Relaxed point defects in LiBa3SbO6 (R-3c)

Each is one defect in a periodic cell, named by the atoms that it adds and removes. Nearby atoms may have rearranged, and its site needn't be the most stable one. Unless it was free, the lattice is the bulk crystal's, which may come from another functional.

Ba in place of one O atom (Ba19Li6O35Sb6, charge +1, atomic moments summing to 0.4 μB), loosely relaxed in r2SCAN:
66
Lattice="5.1507 -8.9213 0 -5.1507 -8.9213 0 0 0 -11.5655" pbc="T T T"
Sb 5.12 -8.91 -11.556
O -0.874 -13.162 -11.006
Ba 1.618 -14.614 -10.823
O 1.626 -11.972 -10.788
O -0.677 -10.418 -10.847
Li 0.103 -5.93 -10.78
Ba -3.358 -11.715 -10.707
Ba 1.783 -9.111 -10.588
O 4.126 -7.593 -10.403
O -0.696 -1.5 -10.359
O -3.6 -8.821 -10.318
Sb -0.048 -11.921 -9.656
O 0.756 -7.268 -8.973
Ba 2.969 -5.587 -8.986
O 0.454 -4.508 -9.005
Ba -1.444 -8.976 -8.651
Li -0.068 -1.02 -8.685
Ba 3.177 -12.193 -8.584
O -1.717 -11.815 -8.565
O -1.878 -6.159 -8.589
O 0.573 -13.483 -8.524
Ba 0.546 -16.245 -8.394
O 0.832 -10.665 -8.355
Sb -0.06 -5.959 -7.704
O 4.21 -10.29 -7.079
O -3.349 -9.192 -6.982
Li 0.029 -11.922 -6.666
Ba 1.799 -8.776 -6.725
O 1.636 -5.778 -6.651
Ba 1.522 -2.973 -6.712
O -0.552 -7.4 -6.388
O -0.827 -4.595 -6.42
Ba -2.897 -6.052 -6.077
Sb 0.003 -17.759 -5.658
O -1.593 -12.015 -5.051
O 0.942 -13.146 -5.036
O 0.674 -10.402 -4.99
Ba -1.544 -14.83 -4.889
Ba 3.36 -11.61 -4.766
Ba -1.8 -9.144 -4.773
Li 0.17 -6.017 -4.821
O 0.653 -1.459 -4.592
O 3.489 -8.812 -4.449
O -4.107 -7.662 -4.228
Sb -0.008 -11.875 -3.815
O 1.558 -6.063 -3.252
O -0.977 -7.211 -3.119
O -0.716 -4.423 -3.094
Li -5.067 -8.867 -2.869
Ba 1.801 -3.12 -2.916
Ba 1.503 -8.915 -2.847
Ba 1.772 -14.636 -2.741
O -0.698 -13.384 -2.711
O 1.575 -11.738 -2.599
O -0.964 -10.602 -2.581
Sb 0.011 -5.91 -1.979
O -4.238 -10.189 -1.21
O 3.524 -9.055 -1.159
O 0.686 -16.328 -1.084
Ba 3.337 -6.131 -1.071
Li -0.131 -11.794 -0.951
Ba -1.521 -2.905 -0.978
Ba -1.82 -8.713 -0.948
O 0.705 -7.357 -0.752
O 0.998 -4.625 -0.788
O -1.514 -5.747 -0.682

Ba in place of one O atom (Ba19Li6O35Sb6, charge -1, atomic moments summing to 0.7 μB), loosely relaxed in r2SCAN:
66
Lattice="5.1507 -8.9213 0 -5.1507 -8.9213 0 0 0 -11.5655" pbc="T T T"
O -0.906 -13.068 -11.06
Ba 1.479 -14.652 -10.869
O 1.72 -11.975 -10.912
O -0.559 -10.326 -10.888
Ba -3.189 -11.541 -10.839
Li 0.188 -6.233 -10.795
Ba 1.896 -9.091 -10.65
O 4.166 -7.377 -10.633
O -3.506 -8.71 -10.541
O -0.697 -1.239 -10.382
Sb 0.049 -11.798 -9.702
O 0.961 -7.297 -9.092
Ba 2.915 -5.365 -8.981
O 0.642 -3.425 -8.95
Ba -1.488 -8.852 -8.714
O -2.676 -6.339 -8.715
Li 0.083 -1.601 -8.703
Ba -1.908 -3.43 -8.561
Ba 0.22 -16.659 -8.458
O -1.559 -11.652 -8.498
O 1.083 -10.548 -8.497
Sb -0.03 -5.976 -7.599
O -0.398 -14.415 -7.291
O 4.183 -10.361 -7.056
O -3.351 -9.246 -6.952
Li -0.32 -12.549 -6.68
Ba 1.808 -8.849 -6.741
O 1.669 -5.873 -6.558
Ba 1.546 -2.987 -6.63
O -0.58 -7.542 -6.495
Ba -3.11 -6.106 -6.267
O -0.889 -4.694 -6.085
Sb -0.01 -17.809 -5.617
O -1.523 -12.025 -5.052
O 1.041 -13.068 -4.99
Ba -1.447 -14.86 -4.931
O 0.706 -10.296 -4.905
Ba -1.783 -9.117 -4.812
Ba 3.352 -11.622 -4.715
Li 0.083 -5.859 -4.747
O 0.655 -1.479 -4.545
O 3.496 -8.821 -4.404
O -4.088 -7.686 -4.265
Sb 0.039 -11.825 -3.817
O 1.569 -5.978 -3.216
O -0.932 -7.154 -3.131
O -0.683 -4.356 -2.993
Ba -3.306 -12.038 -2.922
Ba 1.521 -8.861 -2.855
Li -5.048 -8.83 -2.856
Ba 1.863 -14.594 -2.832
O -0.633 -13.36 -2.74
O -0.982 -10.584 -2.607
O 1.576 -11.676 -2.524
Sb 0.031 -5.869 -1.934
O 0.719 -16.31 -1.288
O -4.246 -10.157 -1.305
O 3.57 -9.007 -1.279
Ba 3.366 -6.052 -1.146
Li 0.083 -11.781 -0.967
Ba -1.786 -8.674 -1.029
Ba -1.437 -2.877 -0.92
O 0.717 -7.353 -0.762
O -1.512 -5.776 -0.651
O 1.029 -4.62 -0.716
Sb 0.002 -17.737 -0.113

Ba in place of one Li atom (Ba19Li5O36Sb6, charge +1), loosely relaxed in r2SCAN:
66
Lattice="5.1507 -8.9213 0 -5.1507 -8.9213 0 0 0 -11.5655" pbc="T T T"
O -0.944 -13.199 -10.839
O 1.605 -12.063 -10.838
O -0.651 -10.418 -10.836
Ba 1.54 -14.837 -10.686
Ba -3.311 -11.749 -10.691
Ba 1.786 -9.097 -10.686
O -3.481 -8.785 -10.584
O 4.203 -7.543 -10.586
Li 0.004 -5.946 -10.621
O -0.713 -1.514 -10.583
Sb 0.001 -11.894 -9.642
O 0.947 -7.27 -8.91
O -1.617 -6.106 -8.908
O 0.675 -4.464 -8.906
Ba -5.15 -8.919 -8.676
Ba -1.436 -8.923 -8.677
Ba 3.294 -5.704 -8.677
Ba -1.856 -3.222 -8.676
O 0.674 -13.378 -8.447
O -1.618 -11.739 -8.444
O 0.947 -10.573 -8.442
Sb 0.002 -5.948 -7.71
O -0.713 -16.326 -6.765
O 4.204 -10.299 -6.77
O -3.481 -9.054 -6.766
Li 0.004 -11.894 -6.731
Ba 1.783 -8.746 -6.667
Ba -3.312 -6.087 -6.665
Ba 1.539 -3.003 -6.662
O -0.653 -7.424 -6.515
O 1.605 -5.779 -6.512
O -0.944 -4.645 -6.512
Sb 0 -0.002 -5.568
O 0.938 -13.2 -5.062
O -1.596 -12.052 -5.06
O 0.664 -10.429 -5.058
Ba -1.548 -14.841 -4.76
Ba 3.328 -11.762 -4.766
Ba -1.775 -9.082 -4.763
Li 0.001 -5.947 -4.807
O 3.529 -8.772 -4.469
O -4.21 -7.594 -4.466
O 0.682 -1.481 -4.466
Sb 0.002 -11.896 -3.854
O -0.931 -7.243 -3.138
O 1.592 -6.107 -3.137
O -0.654 -4.488 -3.134
Ba 1.829 -14.67 -2.897
Ba -3.315 -12.093 -2.891
Li -5.147 -8.919 -2.895
Ba 1.495 -8.92 -2.892
O -0.652 -13.355 -2.649
O 1.593 -11.735 -2.648
O -0.929 -10.597 -2.648
Sb 0.004 -5.948 -1.931
O 0.684 -16.361 -1.318
O -4.206 -10.25 -1.32
O 3.533 -9.07 -1.321
Li 0.002 -11.894 -0.977
Ba -1.775 -8.764 -1.019
Ba 3.329 -6.08 -1.024
Ba -1.547 -2.996 -1.018
O 0.664 -7.414 -0.727
O -1.597 -5.79 -0.728
O 0.937 -4.642 -0.724
Sb -5.148 -8.921 -0.219

Sb in place of one O atom (Ba18Li6O35Sb7, charge +1), loosely relaxed in r2SCAN:
66
Lattice="5.1507 -8.9213 0 -5.1507 -8.9213 0 0 0 -11.5655" pbc="T T T"
O -0.932 -13.136 -10.852
O -0.69 -10.358 -10.854
O 1.577 -11.967 -10.825
Ba 1.519 -14.717 -10.681
Ba -3.344 -11.709 -10.627
Ba 1.847 -9.039 -10.567
O 4.24 -7.439 -10.561
Li -0.024 -6.02 -10.628
O -0.663 -1.495 -10.383
O -3.684 -8.674 -10.274
Sb -0.03 -11.809 -9.628
O 0.967 -7.167 -8.96
O -1.574 -6.022 -8.872
O 0.681 -4.365 -8.809
Ba -1.902 -14.495 -8.744
Ba -1.458 -8.85 -8.721
Sb 0.221 -16.885 -8.608
Ba 3.194 -12.207 -8.633
O -1.652 -11.705 -8.463
Li -0.143 -1.337 -8.461
O 0.658 -13.242 -8.386
O 0.885 -10.48 -8.447
Sb 0.051 -5.928 -7.687
O -3.654 -9.287 -7.386
O 4.114 -10.501 -6.851
Li 0.005 -11.903 -6.685
Ba 1.821 -8.793 -6.728
Ba -3.192 -5.978 -6.574
Ba 1.542 -3.005 -6.628
O -0.619 -7.447 -6.547
O 1.719 -5.852 -6.545
O -0.841 -4.697 -6.38
Sb 5.039 -8.86 -5.716
O 0.944 -13.151 -5.013
O -1.591 -12.041 -5.049
O 0.668 -10.397 -5.024
Ba -1.523 -14.854 -4.761
Ba -1.818 -9.062 -4.843
Li -0.019 -5.913 -4.758
Ba 3.337 -11.703 -4.709
O 0.729 -1.357 -4.604
O -4.094 -7.556 -4.543
O 3.529 -8.777 -4.364
Sb -0.018 -11.853 -3.823
O 1.592 -6.051 -3.151
O -0.932 -7.227 -3.123
O -0.677 -4.448 -3.076
Li -5.12 -8.869 -2.953
Ba 1.814 -14.665 -2.853
Ba -3.345 -12.023 -2.882
Ba 1.477 -8.898 -2.842
O -0.712 -13.342 -2.677
O -0.994 -10.529 -2.669
O 1.533 -11.705 -2.564
Sb 0.01 -5.92 -1.912
O 0.706 -16.405 -1.238
O -4.192 -10.225 -1.172
O 3.507 -9.094 -1.187
Ba -1.82 -8.703 -0.98
Ba 3.327 -6.048 -1.012
Li 0.047 -11.796 -0.913
Ba -1.551 -2.968 -0.937
O 0.677 -7.378 -0.705
O -1.575 -5.783 -0.691
O 0.961 -4.607 -0.722
Sb 5.109 -8.918 -0.078

Sb in place of one O atom (Ba18Li6O35Sb7, charge +3), loosely relaxed in r2SCAN:
66
Lattice="5.1507 -8.9213 0 -5.1507 -8.9213 0 0 0 -11.5655" pbc="T T T"
Sb 5.073 -8.959 -11.544
O -0.962 -13.137 -10.838
O 1.537 -11.958 -10.828
O -0.741 -10.351 -10.804
Ba 1.555 -14.636 -10.717
Ba -3.327 -11.766 -10.656
Li -0.027 -5.986 -10.652
Ba 1.756 -9.064 -10.606
O 4.245 -7.527 -10.323
O -0.808 -1.481 -10.343
O -3.836 -8.898 -9.991
Sb -0.059 -11.812 -9.608
O 0.94 -7.162 -8.972
O -1.576 -5.976 -8.915
O 0.688 -4.335 -8.818
Ba -1.452 -8.847 -8.674
Ba 3.183 -5.534 -8.749
Sb 0.313 -16.685 -8.558
Ba 3.186 -12.141 -8.648
Li 0.027 -1.291 -8.609
O 0.63 -13.254 -8.386
O -1.678 -11.68 -8.424
O 0.872 -10.491 -8.431
Sb 0.033 -5.897 -7.718
O -3.68 -9.134 -7.166
O 4.262 -10.426 -6.896
Ba 1.74 -8.763 -6.758
Li -0.023 -11.858 -6.672
Ba -3.14 -5.844 -6.602
Ba 1.571 -3.06 -6.591
O -0.648 -7.39 -6.543
O 1.688 -5.832 -6.549
O -0.829 -4.624 -6.421
Sb -0.015 -0.129 -5.74
O 0.946 -13.153 -4.978
O -1.595 -12.041 -4.997
O 0.64 -10.396 -5.022
O -4.311 -7.499 -4.893
Ba -1.524 -14.826 -4.786
Ba -1.77 -9.071 -4.829
Li 0.006 -5.919 -4.799
Ba 3.306 -11.746 -4.728
O 3.502 -8.731 -4.708
O 0.726 -1.373 -4.455
Sb -0.008 -11.86 -3.789
O -0.958 -7.251 -3.152
O 1.608 -6.079 -3.146
O -0.673 -4.465 -3.112
Ba 1.782 -14.72 -2.876
Ba 1.506 -8.892 -2.896
Ba -3.308 -12.076 -2.82
Li 0.009 -0.188 -2.748
O -0.69 -13.366 -2.638
O 1.581 -11.72 -2.582
O -0.957 -10.537 -2.618
Sb 0 -5.944 -1.944
O 3.544 -9.023 -1.206
O 0.742 -16.429 -1.055
O -4.237 -10.236 -1.105
Ba -1.81 -8.715 -0.951
Ba 3.325 -6.084 -0.967
Li 0.018 -11.812 -0.907
Ba -1.561 -2.999 -0.934
O 0.645 -7.424 -0.756
O -1.606 -5.789 -0.755
O 0.942 -4.665 -0.71

Sb in place of one O atom (Ba18Li6O35Sb7, charge +5), loosely relaxed in r2SCAN:
66
Lattice="5.1507 -8.9213 0 -5.1507 -8.9213 0 0 0 -11.5655" pbc="T T T"
O -0.882 -13.025 -10.972
Ba 1.577 -14.664 -10.701
O 1.571 -11.939 -10.664
Ba -3.417 -11.743 -10.703
O -0.744 -10.133 -10.729
Ba 1.75 -9.013 -10.683
Li -0.111 -5.947 -10.677
O 4.094 -7.478 -10.474
O -0.673 -1.382 -10.255
O -3.903 -8.518 -9.918
Sb -0.153 -11.668 -9.746
O 0.762 -7.173 -9.052
Ba 2.895 -5.48 -9.073
O -1.71 -5.949 -8.787
O 0.531 -4.28 -8.829
Sb -0.186 -16.778 -8.625
Ba 3.246 -12.101 -8.556
Ba -1.575 -8.739 -8.624
O -1.711 -11.8 -8.541
Li 0.276 -1.332 -8.509
O 0.298 -14.949 -8.345
O 0.808 -10.875 -8.225
Sb -0.021 -5.893 -7.703
O -3.814 -8.767 -7.085
O -0.73 -1.474 -6.86
Ba 1.712 -8.773 -6.837
O 1.735 -5.847 -6.712
Li 0.007 -11.648 -6.518
O -0.612 -7.419 -6.524
Ba 1.591 -3.157 -6.548
Ba -3.108 -6.05 -6.442
O -0.805 -4.657 -6.342
Sb 0.045 -0.153 -5.584
O 0.969 -13.127 -5.039
O -1.547 -11.951 -5.03
O 0.703 -10.372 -5.039
Ba -1.489 -14.766 -4.903
O 3.463 -8.603 -4.912
Ba -1.709 -9.059 -4.765
Ba 3.349 -11.763 -4.714
Li 0.001 -5.96 -4.735
O -4.301 -7.605 -4.56
O 0.741 -1.452 -4.374
Sb 0.042 -11.833 -3.82
O -0.928 -7.168 -3.19
O 1.62 -5.996 -3.218
Ba 1.589 -8.864 -2.961
O -0.661 -4.389 -3.009
Ba 1.838 -14.651 -2.834
Ba -3.25 -12.071 -2.803
O -0.648 -13.32 -2.671
Li -4.866 -8.932 -2.689
O 1.615 -11.735 -2.581
O -0.885 -10.523 -2.615
Sb 0.049 -5.912 -1.947
O 3.587 -9.068 -1.224
O 0.758 -16.384 -1.086
Li -0.036 -11.964 -1.144
O -4.136 -10.16 -1.059
Ba 3.364 -6.095 -1.127
Ba -1.754 -8.648 -1.02
O 0.745 -7.436 -0.857
Ba -1.549 -2.958 -0.917
O -1.518 -5.806 -0.681
O 1.022 -4.684 -0.672
Sb 5.098 -8.897 -0.003

Sb in place of one O atom (Ba18Li6O35Sb7, charge -1), loosely relaxed in r2SCAN:
66
Lattice="5.1507 -8.9213 0 -5.1507 -8.9213 0 0 0 -11.5655" pbc="T T T"
O -0.831 -13.077 -10.99
O 1.641 -11.903 -10.8
O -0.667 -10.319 -10.834
Ba -3.337 -11.643 -10.722
O 4.157 -7.453 -10.73
Li -0.227 -5.956 -10.556
Ba 1.388 -14.873 -10.454
Ba 1.882 -9.008 -10.517
O -3.555 -8.825 -10.434
O -0.641 -1.438 -10.391
Sb 0.004 -11.784 -9.649
Ba 2.896 -5.468 -9.164
O 0.745 -7.165 -8.998
O 0.514 -4.363 -8.893
Li 0.345 -0.613 -8.925
O -1.711 -6.008 -8.818
Ba 3.292 -12.014 -8.598
O -1.695 -11.726 -8.572
Ba -1.577 -8.87 -8.642
O 0.705 -13.158 -8.404
O 0.834 -10.434 -8.413
Sb -0.613 -16.463 -7.832
Sb -0.062 -5.898 -7.681
Li 0.011 -12.016 -6.778
O -3.311 -9.369 -6.805
O -0.779 -1.63 -6.788
Ba 1.688 -8.728 -6.691
Ba 1.553 -3.037 -6.682
Ba -3.221 -6.035 -6.581
O 1.605 -5.797 -6.598
O -0.675 -7.395 -6.476
O -0.908 -4.644 -6.378
Sb -5.06 -9.027 -5.738
O -1.555 -12.058 -5.053
O 0.988 -13.17 -5.029
O 0.714 -10.415 -4.956
Ba -1.514 -14.901 -4.903
Li -0.005 -5.953 -4.762
Ba 3.367 -11.704 -4.704
Ba -1.775 -9.114 -4.745
O 3.569 -8.8 -4.545
O -4.137 -7.637 -4.51
O 0.708 -1.463 -4.411
Sb 0.021 -11.9 -3.827
O 1.562 -6.075 -3.207
O -0.936 -7.225 -3.098
Li -5.054 -8.961 -2.954
O -0.682 -4.459 -3.016
Ba -3.308 -12.083 -2.882
Ba 1.564 -8.945 -2.867
Ba -3.307 -5.781 -2.846
O -0.653 -13.423 -2.747
O 1.574 -11.78 -2.552
O -0.943 -10.636 -2.594
Sb 0.023 -5.95 -1.888
O 0.756 -16.413 -1.281
O 3.565 -9.153 -1.276
O -4.204 -10.253 -1.236
Ba 3.38 -6.099 -1.155
Ba -1.787 -8.731 -0.969
Li 0.063 -11.84 -0.924
Ba -1.537 -2.981 -0.898
O 0.742 -7.438 -0.773
O 1.017 -4.664 -0.703
O -1.544 -5.832 -0.608
Sb -0.005 -17.821 -0.094

Sb in place of one O atom (Ba18Li6O35Sb7, charge +2, atomic moments summing to 0.6 μB), loosely relaxed in r2SCAN:
66
Lattice="5.1507 -8.9213 0 -5.1507 -8.9213 0 0 0 -11.5655" pbc="T T T"
O -0.934 -13.172 -10.831
O 1.589 -11.972 -10.82
O -0.694 -10.399 -10.837
Ba 1.557 -14.676 -10.746
Ba -3.327 -11.702 -10.581
Ba 1.822 -9.068 -10.575
Li 0.008 -5.973 -10.622
O -3.618 -8.622 -10.362
O 4.265 -7.511 -10.448
O -0.641 -1.418 -10.324
Sb -0.021 -11.859 -9.618
O 0.979 -7.211 -8.912
O -1.577 -6.048 -8.89
O 0.69 -4.408 -8.821
Sb 0.447 -16.91 -8.693
Ba -1.9 -14.532 -8.714
Ba -1.379 -8.89 -8.729
Ba 3.185 -12.222 -8.63
O 0.689 -13.333 -8.422
O -1.606 -11.769 -8.411
O 0.895 -10.538 -8.426
Li -0.159 -1.396 -8.446
O -3.724 -9.515 -7.754
Sb 0.029 -5.945 -7.685
O 4.014 -10.411 -6.878
Li -0.048 -11.878 -6.685
Ba 1.758 -8.801 -6.693
Ba -3.196 -5.94 -6.557
Ba 1.552 -3.047 -6.622
O -0.689 -7.445 -6.541
O 1.674 -5.868 -6.508
O -0.869 -4.676 -6.407
Sb 5.009 -8.853 -5.719
O 0.936 -13.135 -5.006
O -1.598 -12.019 -5.025
O 0.647 -10.375 -4.998
Ba -1.822 -9.055 -4.797
Ba -1.533 -14.811 -4.737
Ba 3.331 -11.694 -4.716
Li -0.001 -5.901 -4.745
O 0.724 -1.355 -4.669
O -4.147 -7.543 -4.528
O 3.524 -8.716 -4.413
Sb -0.018 -11.84 -3.804
O -0.914 -7.22 -3.121
O 1.616 -6.041 -3.118
O -0.659 -4.439 -3.093
Li 0.022 -17.654 -2.972
Ba -3.345 -12.009 -2.869
Ba 1.817 -14.643 -2.85
Ba 1.477 -8.881 -2.832
O -0.708 -13.323 -2.643
O 1.555 -11.699 -2.573
O -0.978 -10.517 -2.637
Sb 0.018 -5.902 -1.907
O 0.649 -16.38 -1.252
O -4.19 -10.227 -1.151
O 3.491 -9.08 -1.168
Ba -1.799 -8.69 -0.968
Ba 3.319 -6.045 -0.97
Li 0.006 -11.788 -0.932
Ba -1.536 -2.955 -0.938
O 0.669 -7.359 -0.682
O -1.583 -5.756 -0.72
O 0.95 -4.587 -0.703
Sb 5.11 -8.913 -0.097

Sb in place of one O atom (Ba18Li6O35Sb7, charge +4, atomic moments summing to 0.7 μB), loosely relaxed in r2SCAN:
66
Lattice="5.1507 -8.9213 0 -5.1507 -8.9213 0 0 0 -11.5655" pbc="T T T"
O -0.873 -13.027 -10.963
O -0.72 -10.152 -10.782
Ba 1.558 -14.669 -10.724
O 1.597 -11.946 -10.668
Ba -3.401 -11.726 -10.702
Li -0.07 -5.987 -10.692
Ba 1.794 -8.991 -10.612
O 4.129 -7.462 -10.487
O -0.634 -1.395 -10.269
O -3.815 -8.503 -10.05
Sb -0.119 -11.659 -9.763
O 0.844 -7.165 -8.997
Ba 3.007 -5.516 -8.983
O -1.652 -5.978 -8.794
O 0.582 -4.277 -8.816
Ba -1.515 -8.738 -8.662
Sb -0.067 -16.841 -8.614
Ba 3.231 -12.148 -8.56
O -1.636 -11.816 -8.521
Li 0.19 -1.395 -8.48
O 0.399 -14.993 -8.347
O 0.837 -10.793 -8.267
Sb 0.018 -5.888 -7.684
O -3.72 -8.926 -7.228
O 4.29 -10.397 -6.893
Ba 1.78 -8.764 -6.741
O 1.747 -5.825 -6.651
Li -0.02 -11.625 -6.553
Ba 1.583 -3.078 -6.563
O -0.588 -7.412 -6.504
Ba -3.092 -6.064 -6.408
O -0.802 -4.649 -6.348
Sb 5.104 -8.953 -5.65
O 0.964 -13.129 -5.044
O -1.568 -11.992 -5.047
O 0.657 -10.375 -5.048
Ba -1.493 -14.812 -4.855
Ba -1.777 -9.068 -4.789
Ba 3.345 -11.716 -4.716
Li 0.009 -5.969 -4.741
O 3.461 -8.776 -4.559
O -4.225 -7.602 -4.486
O 0.757 -1.408 -4.538
Sb 0.012 -11.844 -3.837
O -0.939 -7.18 -3.159
O 1.594 -6.011 -3.201
O -0.682 -4.388 -3.024
Ba -3.31 -12.035 -2.857
Ba 1.509 -8.888 -2.875
Ba 1.821 -14.627 -2.829
Li -4.975 -8.861 -2.838
O -0.683 -13.32 -2.675
O 1.57 -11.723 -2.58
O -0.938 -10.533 -2.636
Sb 0.029 -5.893 -1.937
Li -0.086 -11.958 -1.167
O 3.522 -9.069 -1.163
O 0.719 -16.363 -1.138
O -4.174 -10.162 -1.105
Ba 3.336 -6.085 -1.099
Ba -1.809 -8.645 -1.018
Ba -1.56 -2.945 -0.921
O 0.704 -7.379 -0.769
O -1.539 -5.779 -0.686
O 1.003 -4.628 -0.701
Sb 5.097 -8.878 -0.028

Sb in place of one Li atom (Ba18Li5O36Sb7, charge +4), loosely relaxed in r2SCAN:
66
Lattice="5.1507 -8.9213 0 -5.1507 -8.9213 0 0 0 -11.5655" pbc="T T T"
O -0.916 -13.222 -10.838
O 1.614 -12.025 -10.837
O -0.689 -10.431 -10.835
Ba 1.578 -14.765 -10.629
Ba -3.276 -11.821 -10.624
Ba 1.707 -9.094 -10.622
Li 0.003 -5.948 -10.621
O -3.677 -8.751 -10.076
O 4.272 -7.728 -10.077
O -0.589 -1.361 -10.081
Sb 0.004 -11.894 -9.632
O 0.938 -7.266 -8.913
O -1.606 -6.099 -8.915
O 0.675 -4.477 -8.913
Ba -1.889 -14.561 -8.679
Ba -1.364 -8.924 -8.675
Sb 5.147 -8.925 -8.68
Ba -1.886 -3.273 -8.677
O 0.676 -13.366 -8.439
O -1.606 -11.742 -8.438
O 0.938 -10.577 -8.437
Sb 0.003 -5.947 -7.72
O -0.587 -16.487 -7.275
O 4.273 -10.11 -7.273
O -3.682 -9.085 -7.278
Li 0.003 -11.895 -6.729
Ba 1.705 -8.754 -6.727
Ba -3.275 -6.019 -6.724
Ba 1.578 -3.072 -6.73
O -0.689 -7.409 -6.517
O 1.613 -5.818 -6.515
O -0.917 -4.617 -6.515
Sb 0.001 -0.001 -5.744
O 0.939 -13.206 -5.041
O -1.602 -12.049 -5.041
O 0.669 -10.425 -5.038
Ba -1.546 -14.811 -4.823
Ba 3.3 -11.775 -4.825
Ba -1.745 -9.097 -4.825
Li 0 -5.95 -4.821
O 3.54 -8.776 -4.691
O -4.217 -7.599 -4.692
O 0.684 -1.471 -4.693
Sb 0.002 -11.894 -3.839
O -0.919 -7.283 -3.138
O 1.625 -6.079 -3.133
O -0.693 -4.476 -3.134
Li -5.147 -8.919 -2.89
Ba 1.51 -8.922 -2.893
Ba -3.329 -5.765 -2.891
Ba 1.824 -3.158 -2.888
O -0.694 -13.367 -2.655
O -0.922 -10.558 -2.65
O 1.623 -11.765 -2.65
Sb 0.003 -5.947 -1.947
O 0.682 -16.374 -1.091
O -4.216 -10.243 -1.092
O 3.543 -9.065 -1.094
Li 0.004 -11.893 -0.966
Ba -1.743 -8.745 -0.963
Ba 3.301 -6.061 -0.962
Ba -1.548 -3.034 -0.961
O 0.671 -7.417 -0.747
O -1.602 -5.795 -0.746
O 0.937 -4.636 -0.743
Sb -5.148 -8.922 -0.036

Sb in place of one Li atom (Ba18Li5O36Sb7, charge +2), relaxed in r2SCAN:
66
Lattice="5.1507 -8.9213 0 -5.1507 -8.9213 0 0 0 -11.5655" pbc="T T T"
O -0.928 -13.212 -10.838
O 1.61 -12.041 -10.837
O -0.674 -10.427 -10.834
Ba 1.554 -14.816 -10.643
Ba -3.304 -11.777 -10.641
Ba 1.757 -9.091 -10.644
Li 0.004 -5.947 -10.617
O -3.581 -8.79 -10.359
O 4.252 -7.621 -10.379
O -0.669 -1.427 -10.368
Sb 0.003 -11.894 -9.636
O 0.937 -7.269 -8.912
O -1.61 -6.096 -8.912
O 0.679 -4.475 -8.911
Ba -1.853 -14.625 -8.679
Ba -1.435 -8.921 -8.678
Sb 5.149 -8.918 -8.668
Ba -1.853 -3.219 -8.677
O 0.679 -13.368 -8.441
O -1.609 -11.745 -8.439
O 0.938 -10.573 -8.439
Sb 0.002 -5.948 -7.715
O -0.67 -16.414 -6.978
O 4.257 -10.213 -6.987
O -3.585 -9.051 -6.996
Li 0.004 -11.895 -6.736
Ba 1.753 -8.752 -6.708
Ba -3.304 -6.062 -6.709
Ba 1.557 -3.028 -6.71
O -0.675 -7.415 -6.516
O 1.61 -5.802 -6.516
O -0.928 -4.628 -6.514
Sb -5.149 -8.921 -5.651
O 0.938 -13.203 -5.054
O -1.6 -12.05 -5.053
O 0.667 -10.427 -5.051
Ba -1.542 -14.838 -4.803
Ba 3.323 -11.757 -4.803
Ba -1.774 -9.089 -4.805
Li 0.002 -5.947 -4.815
O 3.537 -8.777 -4.559
O -4.212 -7.597 -4.559
O 0.687 -1.474 -4.563
Sb 0.002 -11.894 -3.849
O -0.926 -7.267 -3.135
O 1.609 -6.091 -3.135
O -0.677 -4.48 -3.132
Ba -3.325 -12.082 -2.891
Li -5.144 -8.921 -2.889
Ba 1.506 -8.922 -2.892
Ba -3.325 -5.76 -2.893
O -0.676 -13.361 -2.654
O 1.609 -11.75 -2.652
O -0.927 -10.574 -2.652
Sb 0.002 -5.947 -1.937
O 0.688 -16.372 -1.226
O -4.212 -10.248 -1.223
O 3.54 -9.069 -1.23
Li 0.003 -11.894 -0.968
Ba -1.777 -8.753 -0.981
Ba 3.325 -6.085 -0.983
Ba -1.54 -3.003 -0.982
O 0.669 -7.415 -0.735
O -1.6 -5.792 -0.734
O 0.938 -4.639 -0.731
Sb -5.149 -8.921 -0.13

Sb in place of one Li atom (Ba18Li5O36Sb7, charge +1, atomic moments summing to 0.5 μB), loosely relaxed in r2SCAN:
66
Lattice="5.1507 -8.9213 0 -5.1507 -8.9213 0 0 0 -11.5655" pbc="T T T"
O -0.944 -13.204 -10.845
O 1.604 -12.046 -10.833
O -0.675 -10.421 -10.824
Ba 1.546 -14.854 -10.65
Ba -3.331 -11.729 -10.637
Ba 1.752 -9.093 -10.632
O -3.485 -8.772 -10.569
Li 0.004 -5.952 -10.622
O 4.302 -7.573 -10.462
O -0.662 -1.428 -10.431
Sb -0.01 -11.895 -9.637
O 0.903 -7.249 -8.937
O -1.635 -6.076 -8.899
O 0.66 -4.462 -8.904
Ba 3.278 -12.142 -8.67
Ba -1.593 -8.92 -8.678
Sb 4.744 -8.921 -8.674
Ba 3.275 -5.703 -8.684
O -1.633 -11.765 -8.451
O 0.659 -13.382 -8.45
O 0.906 -10.596 -8.415
Sb -0.01 -5.947 -7.715
O -0.66 -16.41 -6.914
O 4.306 -10.266 -6.9
O -3.484 -9.069 -6.779
Li 0.002 -11.891 -6.731
Ba 1.752 -8.749 -6.721
Ba -3.329 -6.114 -6.713
Ba 1.543 -2.99 -6.705
O -0.674 -7.421 -6.527
O 1.605 -5.798 -6.521
O -0.943 -4.638 -6.506
Sb -5.092 -8.93 -5.61
O 0.952 -13.207 -5.064
O -1.58 -12.048 -5.061
O 0.691 -10.433 -5.04
Ba -1.53 -14.849 -4.805
Ba 3.343 -11.749 -4.793
Ba -1.747 -9.083 -4.779
Li 0.012 -5.946 -4.812
O 3.55 -8.779 -4.557
O -4.222 -7.571 -4.497
O 0.675 -1.487 -4.476
Sb 0.019 -11.904 -3.853
O -0.9 -7.242 -3.145
O 1.622 -6.086 -3.138
O -0.654 -4.47 -3.124
Ba -3.304 -12.091 -2.891
Li -5.134 -8.918 -2.889
Ba 1.54 -8.92 -2.891
Ba -3.304 -5.754 -2.891
O -0.651 -13.37 -2.66
O 1.624 -11.755 -2.65
O -0.9 -10.598 -2.641
Sb 0.019 -5.937 -1.932
O 0.676 -16.357 -1.313
O -4.219 -10.273 -1.283
O 3.554 -9.066 -1.234
Li 0.013 -11.896 -0.972
Ba -1.749 -8.755 -1.004
Ba 3.341 -6.092 -0.998
Ba -1.525 -2.993 -0.977
O 0.692 -7.409 -0.746
O -1.579 -5.793 -0.724
O 0.953 -4.636 -0.721
Sb -5.091 -8.91 -0.174
